Relaxed surfaces of Ba6VCr5O24 (P21/m)

Miller indices refer to the conventional cell with roughly a = 9.2 Å, b = 16.6 Å, c = 7.4 Å, beta = 90.1°. A slab's termination, or an adsorbate's site, needn't be the most stable one. Unless it was free, the lattice is the bulk crystal's, which may come from another functional.

A (001) slab (12 Ba, 10 Cr, 48 O and 2 V atoms, net moment 2 μB), relaxed in r2SCAN+U with the first 36 atoms held:
72
Lattice="9.1755 0 0 0 16.5963 0 0 0 22.7678" pbc="T T F"
Cr 8.69 9.725 8.716
Cr 8.69 15.169 8.716
V 8.57 4.149 8.777
O 3.863 8.345 8.817
O 3.811 11.011 8.793
O 3.811 13.883 8.793
O 3.863 16.549 8.817
O 3.808 2.814 8.871
O 3.808 5.484 8.871
Ba 6.205 12.447 8.868
Ba 6.255 1.484 9.028
Ba 6.255 6.814 9.028
O 1.083 9.693 9.169
O 1.083 15.201 9.169
O 1.037 4.149 9.526
O 7.324 4.149 9.893
O 7.668 9.835 9.992
O 7.668 15.06 9.992
O 1.476 1.537 10.277
O 1.476 6.761 10.277
O 1.82 12.447 10.376
O 8.107 12.447 10.743
O 8.061 1.395 11.1
O 8.061 6.903 11.1
Ba 2.889 9.782 11.241
Ba 2.889 15.113 11.241
Ba 2.939 4.149 11.401
O 5.336 11.112 11.398
O 5.336 13.782 11.398
O 5.281 0.047 11.452
O 5.333 2.713 11.476
O 5.333 5.585 11.476
O 5.281 8.251 11.452
V 0.574 12.447 11.492
Cr 0.454 1.427 11.553
Cr 0.454 6.871 11.553
O 2.902 9.611 6.683
O 2.903 15.285 6.682
O 2.823 4.15 6.767
O 5.493 4.149 7.312
O 5.556 9.731 7.276
O 5.558 15.163 7.277
Ba 1.688 1.274 7.747
Ba 1.689 7.02 7.748
Cr 4.048 9.672 7.844
O 8.479 11.043 7.769
Ba 1.679 12.445 7.835
O 8.478 13.852 7.769
Cr 4.049 15.222 7.844
O 8.538 2.723 7.886
Cr 3.987 4.149 7.909
O 8.537 5.575 7.886
O 8.402 8.34 7.899
O 8.402 16.555 7.899
O 0.742 0.042 12.371
Cr 5.096 1.374 12.425
Ba 7.466 4.147 12.434
Cr 5.095 6.924 12.425
O 0.742 8.257 12.37
O 0.606 11.021 12.383
Cr 5.156 12.447 12.36
O 0.607 13.873 12.383
O 0.665 2.745 12.5
O 0.666 5.554 12.5
Ba 7.455 9.571 12.522
Ba 7.456 15.319 12.522
O 3.588 1.433 12.994
O 3.587 6.865 12.992
O 3.65 12.447 12.956
O 6.32 12.448 13.503
O 6.244 1.313 13.585
O 6.241 6.987 13.586

A (001) slab (12 Ba, 10 Cr, 48 O and 2 V atoms, net moment 2 μB), relaxed in r2SCAN+U with the first 18 atoms held:
72
Lattice="9.1755 0 0 0 16.5963 0 0 0 22.7678" pbc="T T F"
O 2.902 9.611 6.683
O 2.903 15.285 6.682
O 2.823 4.15 6.766
O 5.493 4.149 7.312
O 5.556 9.731 7.275
O 5.558 15.163 7.277
Ba 1.688 1.274 7.747
Ba 1.689 7.02 7.747
Cr 4.048 9.672 7.843
O 8.479 11.043 7.768
Ba 1.679 12.445 7.835
O 8.478 13.852 7.768
Cr 4.049 15.222 7.843
O 8.538 2.723 7.885
Cr 3.987 4.149 7.908
O 8.537 5.575 7.885
O 8.402 8.34 7.898
O 8.402 16.555 7.899
Cr 8.674 9.723 8.715
Cr 8.652 15.166 8.715
V 8.444 4.152 8.761
O 3.857 8.324 8.793
O 3.804 11.032 8.763
O 3.826 13.88 8.795
O 3.853 16.581 8.784
O 3.783 2.808 8.872
O 3.785 5.496 8.861
Ba 6.252 12.37 8.914
Ba 6.241 1.444 9.022
Ba 6.243 6.885 9.057
O 1.059 9.694 9.235
O 1.03 15.199 9.245
O 7.034 4.165 9.703
O 0.729 4.159 9.799
O 7.585 9.828 9.935
O 7.549 15.055 9.939
O 1.6 1.544 10.4
O 1.579 6.696 10.377
O 1.813 12.495 10.477
O 8.107 12.657 10.888
O 8.106 1.721 10.997
O 8.102 6.665 11.056
O 5.432 0.044 11.247
Ba 2.932 4.159 11.316
O 5.384 8.309 11.282
Ba 2.869 9.781 11.29
O 5.381 11.228 11.257
Ba 2.855 15.285 11.262
Cr 0.452 1.51 11.594
Cr 0.476 6.824 11.604
V 0.567 12.552 11.612
O 5.202 5.656 11.788
O 5.224 2.668 11.895
O 5.063 13.818 12.046
Ba 7.489 4.182 12.261
O 0.622 8.281 12.322
O 0.524 0.07 12.351
Cr 5.109 1.11 12.476
Cr 5.056 7.18 12.453
O 0.497 11.092 12.46
Cr 5.079 12.23 12.543
O 0.732 2.748 12.616
O 0.732 5.598 12.644
Ba 7.425 9.659 12.558
O 0.714 13.934 12.552
Ba 7.416 15.148 12.561
O 3.544 7.452 12.944
O 3.599 0.796 12.963
O 3.644 11.769 13.126
O 6.215 0.806 13.631
O 6.159 7.419 13.626
O 6.295 11.987 13.606

A (001) slab with H added as an adsorbate (12 Ba, 10 Cr, 1 H, 48 O and 2 V atoms, net moment 1 μB), relaxed in r2SCAN+U with the first 18 atoms held:
73
Lattice="9.1755 0 0 0 16.5963 0 0 0 22.7678" pbc="T T F"
O 2.902 9.611 6.683
O 2.903 15.285 6.682
O 2.823 4.15 6.766
O 5.493 4.149 7.312
O 5.556 9.731 7.275
O 5.558 15.163 7.277
Ba 1.688 1.274 7.747
Ba 1.689 7.02 7.747
Cr 4.048 9.672 7.843
O 8.479 11.043 7.768
Ba 1.679 12.445 7.835
O 8.478 13.852 7.768
Cr 4.049 15.222 7.843
O 8.538 2.723 7.885
Cr 3.987 4.149 7.908
O 8.537 5.575 7.885
O 8.402 8.34 7.898
O 8.402 16.555 7.899
Cr 8.654 9.722 8.72
Cr 8.608 15.167 8.728
V 8.435 4.151 8.766
O 3.854 8.321 8.793
O 3.81 11.034 8.765
O 3.805 13.884 8.801
O 3.847 16.588 8.777
O 3.783 2.81 8.878
O 3.785 5.495 8.864
Ba 6.257 1.4 9.005
Ba 6.323 12.392 9.033
Ba 6.248 6.916 9.051
O 1.021 9.704 9.294
O 0.959 15.178 9.346
O 7.023 4.164 9.698
O 0.724 4.168 9.804
O 7.522 9.803 9.9
O 7.427 15.101 9.87
O 1.627 1.491 10.443
O 1.658 6.768 10.412
O 1.922 12.382 10.465
H 2.843 12.635 10.605
O 8.12 1.774 10.961
O 8.158 6.624 10.984
O 8.208 12.53 11.039
O 5.399 0.108 11.264
Ba 2.969 4.193 11.322
O 5.421 8.327 11.282
O 5.33 11.189 11.299
Ba 2.801 15.551 11.313
Ba 2.865 9.623 11.365
Cr 0.436 1.526 11.603
Cr 0.499 6.835 11.594
V 0.566 12.49 11.747
O 5.245 5.689 11.822
O 4.925 13.814 11.781
O 5.259 2.712 12.018
Ba 7.514 4.218 12.266
O 0.581 8.289 12.329
O 0.456 0.09 12.375
Cr 5.161 1.134 12.545
Cr 5.15 7.221 12.482
Ba 7.493 9.859 12.523
Cr 5.016 12.308 12.483
Ba 7.417 15.006 12.495
O 0.734 2.763 12.617
O 0.766 5.611 12.634
O 0.658 11.092 12.65
O 0.745 13.892 12.626
O 3.656 7.513 13.031
O 3.663 0.821 13.082
O 3.611 11.868 13.135
O 6.273 12.274 13.531
O 6.305 0.766 13.637
O 6.301 7.467 13.603

A (001) slab with H added as an adsorbate (12 Ba, 10 Cr, 1 H, 48 O and 2 V atoms, net moment 1 μB), relaxed in r2SCAN+U with the first 18 atoms held:
73
Lattice="9.1755 0 0 0 16.5963 0 0 0 22.7678" pbc="T T F"
O 2.902 9.611 6.683
O 2.903 15.285 6.682
O 2.823 4.15 6.766
O 5.493 4.149 7.312
O 5.556 9.731 7.275
O 5.558 15.163 7.277
Ba 1.688 1.274 7.747
Ba 1.689 7.02 7.747
Cr 4.048 9.672 7.843
O 8.479 11.043 7.768
Ba 1.679 12.445 7.835
O 8.478 13.852 7.768
Cr 4.049 15.222 7.843
O 8.538 2.723 7.885
Cr 3.987 4.149 7.908
O 8.537 5.575 7.885
O 8.402 8.34 7.898
O 8.402 16.555 7.899
Cr 8.689 9.715 8.718
O 3.813 11.041 8.748
Ba 6.249 12.425 8.688
Cr 8.614 15.175 8.729
V 8.452 4.15 8.761
O 3.864 8.331 8.805
O 3.824 13.875 8.793
O 3.852 16.577 8.779
O 3.786 2.805 8.871
O 3.786 5.497 8.859
Ba 6.257 1.391 9.048
Ba 6.25 6.875 9.092
O 1.085 9.673 9.203
O 0.965 15.196 9.34
O 7.055 4.161 9.723
O 0.747 4.141 9.784
O 7.435 15.141 9.868
O 7.642 9.782 9.973
O 1.596 1.566 10.397
O 1.587 6.668 10.376
O 1.76 12.428 10.48
O 8.017 12.625 10.885
O 8.107 1.669 11.029
O 8.123 6.695 11.12
O 5.559 11.383 11.161
H 7.343 11.986 11.173
Ba 2.947 4.105 11.305
Ba 2.867 9.753 11.294
Ba 2.823 15.178 11.335
O 5.394 16.584 11.257
O 5.387 8.311 11.361
Cr 0.466 1.479 11.604
Cr 0.518 6.773 11.629
V 0.528 12.44 11.635
O 5.229 5.628 11.689
O 5.217 2.617 11.903
O 0.575 0.025 12.337
Ba 7.478 4.139 12.275
O 5.042 13.793 12.312
O 0.722 8.198 12.398
Cr 5.093 1.055 12.488
Cr 5.069 7.101 12.457
O 0.561 11.001 12.475
Ba 7.463 15.135 12.503
O 0.733 2.704 12.641
O 0.759 5.51 12.625
Ba 7.539 9.458 12.628
Cr 5.192 12.163 12.584
O 0.709 13.811 12.577
O 3.589 0.751 12.995
O 3.56 7.307 12.971
O 3.815 11.511 13.129
O 6.216 0.752 13.628
O 6.184 7.255 13.637
O 6.452 11.866 13.583

A (001) slab with H added as an adsorbate (12 Ba, 10 Cr, 1 H, 48 O and 2 V atoms, net moment 1 μB), relaxed in r2SCAN+U with the first 18 atoms held:
73
Lattice="9.1755 0 0 0 16.5963 0 0 0 22.7678" pbc="T T F"
O 2.902 9.611 6.683
O 2.903 15.285 6.682
O 2.823 4.15 6.766
O 5.493 4.149 7.312
O 5.556 9.731 7.275
O 5.558 15.163 7.277
Ba 1.688 1.274 7.747
Ba 1.689 7.02 7.747
Cr 4.048 9.672 7.843
O 8.479 11.043 7.768
Ba 1.679 12.445 7.835
O 8.478 13.852 7.768
Cr 4.049 15.222 7.843
O 8.538 2.723 7.885
Cr 3.987 4.149 7.908
O 8.537 5.575 7.885
O 8.402 8.34 7.898
O 8.402 16.555 7.899
Cr 8.626 9.727 8.72
Cr 8.669 15.173 8.712
V 8.437 4.148 8.762
O 3.851 8.304 8.773
O 3.82 11.001 8.818
O 3.809 13.871 8.779
O 3.855 16.573 8.794
O 3.786 2.802 8.864
O 3.783 5.487 8.875
Ba 6.254 1.398 9.032
Ba 6.249 6.884 9.015
Ba 6.321 12.505 9.084
O 1.052 15.221 9.231
O 0.989 9.694 9.295
O 7.025 4.133 9.697
O 0.719 4.134 9.806
O 7.474 9.825 9.894
O 7.568 15.073 9.924
O 1.616 1.557 10.39
O 1.616 6.768 10.414
O 1.598 12.509 10.458
O 8.126 1.658 11.001
O 8.118 6.563 10.993
O 5.416 8.252 11.249
Ba 2.906 15.203 11.202
Ba 2.948 4.118 11.313
Ba 2.835 9.551 11.263
O 8.056 12.408 11.251
O 5.42 16.584 11.256
O 5.28 13.676 11.352
Cr 0.477 1.439 11.586
Cr 0.46 6.765 11.602
V 0.499 12.344 11.722
O 5.211 2.617 11.88
O 5.236 5.622 11.899
O 4.981 11.102 12.161
Ba 7.505 4.099 12.251
O 0.574 16.555 12.27
O 0.519 8.186 12.391
Cr 5.096 1.063 12.477
Cr 5.117 7.179 12.481
Ba 7.424 9.754 12.497
O 0.75 10.894 12.498
Ba 7.418 15.096 12.539
O 0.744 5.506 12.6
Cr 4.93 12.691 12.642
O 0.74 2.637 12.654
O 0.7 13.764 12.886
O 3.589 0.743 12.965
O 3.609 7.481 12.983
O 3.45 13.136 13.148
H 1.446 13.615 13.488
O 6.207 0.774 13.63
O 6.231 7.494 13.623
O 6.076 12.991 13.755
